Relaxed structures: Im-3m Na(111) on P63/mmc Zr2InN(0001)

4 cells of Na(111) on 13 of Zr2InN(0001), with [1-10] along [7-5-20]; the film is strained by +0.1% and +0.1% in the plane and +0.2% along its normal. The learned potential PET-MAD placed the film on the substrate, for up to three pairs of terminations. DFT then relaxed up to 6 Å on each side of the interface, with the rest of the substrate held and the rest of the film rigid, and the same atoms of each slab alone.

The interface (In26N26Na40Zr52), relaxed in r2SCAN+rVV10:
144
Lattice="-3.2854 11.3809 0 -8.2135 -8.5357 0 0 0 38.4" pbc="T T F"
In -8.218 -6.65 6.848
In -6.575 -3.805 6.848
In -8.218 -0.96 6.848
In -4.933 -0.96 6.848
In -1.647 -0.96 6.848
In -9.861 1.886 6.848
In -6.575 1.886 6.848
In -3.29 1.886 6.848
In -8.218 4.731 6.848
In -4.933 4.731 6.848
In -1.647 4.731 6.848
In -6.576 7.576 6.848
In -3.29 7.576 6.848
Zr -8.216 -4.742 9.342
Zr -4.931 -4.742 9.342
Zr -9.859 -1.897 9.342
Zr -6.573 -1.897 9.342
Zr -3.288 -1.897 9.342
Zr -8.216 0.948 9.342
Zr -4.931 0.948 9.342
Zr -1.645 0.948 9.342
Zr -9.859 3.793 9.342
Zr -6.573 3.793 9.342
Zr -3.288 3.793 9.342
Zr -4.931 6.639 9.342
Zr -3.288 9.484 9.342
N -6.571 -5.691 10.564
N -8.214 -2.846 10.564
N -4.928 -2.846 10.564
N -9.857 -0.001 10.564
N -6.571 -0.001 10.564
N -3.286 -0.001 10.564
N 0 -0.001 10.564
N -8.214 2.845 10.564
N -4.928 2.845 10.564
N -1.643 2.845 10.564
N -6.571 5.69 10.564
N -3.286 5.69 10.564
N -4.928 8.535 10.564
Zr -8.213 -6.639 11.834
Zr -6.571 -3.794 11.834
Zr -8.213 -0.948 11.834
Zr -4.928 -0.948 11.834
Zr -1.643 -0.948 11.834
Zr -9.856 1.897 11.834
Zr -6.571 1.897 11.834
Zr -3.285 1.897 11.834
Zr -8.213 4.742 11.834
Zr -4.928 4.742 11.834
Zr -1.643 4.742 11.834
Zr -6.571 7.587 11.834
Zr -3.285 7.587 11.834
In -8.213 -4.742 14.303
In -4.928 -4.742 14.303
In -9.856 -1.897 14.303
In -6.571 -1.897 14.303
In -3.285 -1.897 14.303
In -8.213 0.948 14.303
In -4.928 0.948 14.303
In -1.643 0.948 14.303
In -9.856 3.794 14.303
In -6.571 3.794 14.303
In -3.285 3.794 14.303
In -4.928 6.639 14.303
In -3.285 9.484 14.303
Zr -8.221 -6.635 16.769
Zr -6.574 -3.788 16.769
Zr -8.222 -0.937 16.773
Zr -4.936 -0.944 16.771
Zr -1.651 -0.942 16.769
Zr -9.86 1.906 16.771
Zr -6.575 1.903 16.774
Zr -3.292 1.898 16.773
Zr -8.214 4.749 16.772
Zr -4.927 4.748 16.77
Zr -1.648 4.752 16.77
Zr -6.576 7.589 16.769
Zr -3.288 7.596 16.77
N -6.567 -5.685 17.999
N -8.222 -2.84 18.002
N -4.934 -2.846 18.006
N -9.855 0.007 18.014
N -6.577 0.004 18.014
N -3.287 0 18.012
N -0.001 0.006 18.005
N -4.924 2.842 18.012
N -1.642 2.841 18.001
N -8.209 2.853 18.012
N -6.569 5.692 18.011
N -3.282 5.692 18.009
N -4.928 8.538 18.004
Zr -8.21 -4.743 19.227
Zr -4.92 -4.741 19.248
Zr -9.859 -1.889 19.25
Zr -6.587 -1.901 19.23
Zr -3.287 -1.913 19.231
Zr -4.925 0.929 19.242
Zr -1.636 0.937 19.248
Zr -8.215 0.967 19.246
Zr -9.844 3.808 19.231
Zr -6.543 3.799 19.239
Zr -3.268 3.781 19.233
Zr -4.913 6.641 19.234
Zr -3.287 9.494 19.233
Na -6.52 -5.401 22.194
Na -8.691 -2.943 22.221
Na -5.41 -1.759 22.209
Na -2.243 -0.941 22.191
Na -1.558 2.517 22.206
Na -10.492 2.603 22.206
Na -4.19 4.759 22.195
Na -6.468 7.129 22.209
Na -3.176 7.955 22.192
Na -8.036 0.191 22.337
Na -7.469 3.759 22.286
Na -4.679 1.562 22.352
Na -5.228 -3.807 24.985
Na -0.953 0.481 24.992
Na -2.622 6.039 24.984
Na -6.778 1.86 25.051
Na -4.262 -0.508 25.71
Na -10.068 0.864 25.709
Na -5.973 5.215 25.688
Na -8.416 -4.798 25.783
Na -7.589 -1.461 27.052
Na -3.483 2.807 27.052
Na -9.232 4.23 27.052
Na -5.125 8.497 27.052
Na -5.125 -3.831 28.301
Na -1.018 0.437 28.301
Na -6.767 1.86 28.301
Na -2.66 6.128 28.301
Na -8.408 -4.776 29.604
Na -4.302 -0.509 29.604
Na -10.051 0.914 29.604
Na -5.944 5.182 29.604
Na -7.586 -1.452 30.589
Na -3.479 2.816 30.589
Na -9.228 4.238 30.589
Na -5.122 8.506 30.589
Na -5.115 -3.825 31.772
Na -1.008 0.442 31.772
Na -6.757 1.865 31.772
Na -2.651 6.133 31.772

The strained slab of Im-3m Na(111) alone (Na40), relaxed in r2SCAN+rVV10:
40
Lattice="-3.2854 11.3809 0 -8.2135 -8.5357 0 0 0 24" pbc="T T F"
Na -5.004 -3.993 6.746
Na -0.991 0.469 6.719
Na -2.895 6.049 6.749
Na -6.819 2.093 6.752
Na -4.338 -0.526 7.873
Na -10.086 0.879 7.94
Na -8.436 -4.722 7.959
Na -5.973 5.181 8.289
Na -7.601 -1.433 8.867
Na -3.487 2.768 8.918
Na -9.297 4.219 8.917
Na -5.148 8.528 8.917
Na -5.148 -3.824 10.234
Na -1.043 0.439 10.23
Na -6.796 1.855 10.237
Na -2.671 6.118 10.237
Na -8.426 -4.786 11.52
Na -4.33 -0.519 11.483
Na -10.061 0.907 11.493
Na -5.97 5.166 11.656
Na -7.604 -1.47 12.562
Na -3.497 2.798 12.562
Na -9.246 4.22 12.562
Na -5.14 8.488 12.562
Na -5.139 -3.84 13.81
Na -1.032 0.428 13.81
Na -6.782 1.851 13.81
Na -2.675 6.119 13.81
Na -8.423 -4.786 15.113
Na -4.316 -0.518 15.113
Na -10.065 0.905 15.113
Na -5.959 5.173 15.113
Na -7.6 -1.461 16.098
Na -3.493 2.807 16.098
Na -9.242 4.229 16.098
Na -5.136 8.497 16.098
Na -5.129 -3.835 17.281
Na -1.022 0.433 17.281
Na -6.772 1.856 17.281
Na -2.665 6.124 17.281

The interface (In26N26Na40Zr52), relaxed in r2SCAN+rVV10:
144
Lattice="-3.2854 11.3809 0 -8.2135 -8.5357 0 0 0 38.4" pbc="T T F"
Zr -8.204 -6.641 6.914
Zr -6.562 -3.796 6.914
Zr -8.204 -0.951 6.914
Zr -4.919 -0.951 6.914
Zr -1.633 -0.951 6.914
Zr -9.847 1.895 6.914
Zr -6.562 1.895 6.914
Zr -3.276 1.895 6.914
Zr -8.204 4.74 6.914
Zr -4.919 4.74 6.914
Zr -1.634 4.74 6.914
Zr -6.562 7.585 6.914
Zr -3.276 7.585 6.914
N -6.565 -5.691 8.211
N -8.208 -2.846 8.211
N -4.922 -2.846 8.211
N -9.85 -0.001 8.211
N -6.565 -0.001 8.211
N -3.28 -0.001 8.211
N -11.493 2.844 8.211
N -8.208 2.844 8.211
N -4.922 2.844 8.211
N -1.637 2.844 8.211
N -6.565 5.69 8.211
N -3.28 5.69 8.211
N -4.922 8.535 8.211
Zr -8.209 -4.743 9.402
Zr -4.924 -4.743 9.402
Zr -9.852 -1.898 9.402
Zr -6.566 -1.898 9.402
Zr -3.281 -1.898 9.402
Zr -8.209 0.948 9.402
Zr -4.924 0.948 9.402
Zr -1.638 0.948 9.402
Zr -9.852 3.793 9.402
Zr -6.566 3.793 9.402
Zr -3.281 3.793 9.402
Zr -4.924 6.638 9.402
Zr -3.281 9.483 9.402
In -8.213 -6.639 11.867
In -6.571 -3.794 11.867
In -8.213 -0.948 11.867
In -4.928 -0.948 11.867
In -1.643 -0.948 11.867
In -9.856 1.897 11.867
In -6.571 1.897 11.867
In -3.285 1.897 11.867
In -8.213 4.742 11.867
In -4.928 4.742 11.867
In -1.643 4.742 11.867
In -6.571 7.587 11.867
In -3.285 7.587 11.867
Zr -8.213 -4.742 14.336
Zr -4.928 -4.742 14.336
Zr -9.856 -1.897 14.336
Zr -6.571 -1.897 14.336
Zr -3.285 -1.897 14.336
Zr -8.213 0.948 14.336
Zr -4.928 0.948 14.336
Zr -1.643 0.948 14.336
Zr -9.856 3.794 14.336
Zr -6.571 3.794 14.336
Zr -3.285 3.794 14.336
Zr -4.928 6.639 14.336
Zr -3.285 9.484 14.336
N -6.573 -5.69 15.591
N -8.204 -2.839 15.582
N -4.936 -2.832 15.593
N -9.872 0.009 15.583
N -6.572 0.004 15.588
N -3.294 0.001 15.59
N -0.012 0.008 15.582
N -8.204 2.844 15.596
N -4.927 2.842 15.587
N -1.652 2.837 15.594
N -6.574 5.68 15.581
N -3.276 5.7 15.584
N -4.929 8.522 15.583
Zr -8.218 -6.638 16.84
Zr -6.581 -3.791 16.841
Zr -1.657 -0.961 16.802
Zr -8.234 -0.931 16.802
Zr -9.879 1.913 16.819
Zr -4.919 4.748 16.797
Zr -8.22 4.75 16.845
Zr -1.634 4.751 16.818
Zr -6.583 7.572 16.815
Zr -4.946 -0.937 16.864
Zr -6.569 1.903 16.859
Zr -3.297 1.891 16.866
Zr -3.294 7.59 16.857
In -3.291 -2.008 19.289
In -6.723 -1.867 19.276
In -1.611 0.787 19.273
In -8.285 0.996 19.29
In -3.186 3.829 19.294
In -6.441 3.865 19.27
In -8.22 -4.786 19.407
In -4.94 -4.735 19.407
In -9.822 -1.92 19.366
In -9.829 3.787 19.409
In -4.963 6.597 19.362
In -3.291 9.499 19.367
In -4.915 0.92 19.684
Na -5.199 -2.319 21.75
Na -1.975 2.327 21.765
Na -7.614 2.82 21.76
Na -3.295 7.559 21.769
Na -2.164 -1.051 21.965
Na -8.017 -0.447 21.976
Na -4.588 4.307 21.97
Na -6.578 -5.707 22.054
Na -9.074 -3.362 22.372
Na -10.609 2.303 22.399
Na -6.577 6.681 22.405
Na -4.916 0.918 23.147
Na -6.037 -2.499 24.788
Na -1.368 1.592 24.788
Na -7.237 3.572 24.802
Na -3.214 7.544 24.839
Na -2.604 -1.608 25.479
Na -8.168 0.165 25.512
Na -3.848 4.124 25.486
Na -6.513 -5.752 25.721
Na -8.978 -3.38 26.923
Na -4.871 0.887 26.923
Na -10.621 2.31 26.923
Na -6.514 6.578 26.923
Na -5.693 -2.431 28.172
Na -1.587 1.837 28.172
Na -7.336 3.26 28.172
Na -3.229 7.528 28.172
Na -6.516 -5.747 29.475
Na -2.409 -1.48 29.475
Na -8.159 -0.057 29.475
Na -4.052 4.211 29.475
Na -8.984 -3.373 30.46
Na -4.877 0.895 30.46
Na -10.626 2.318 30.46
Na -6.519 6.586 30.46
Na -5.693 -2.419 31.643
Na -1.586 1.848 31.643
Na -7.335 3.271 31.643
Na -3.229 7.539 31.643
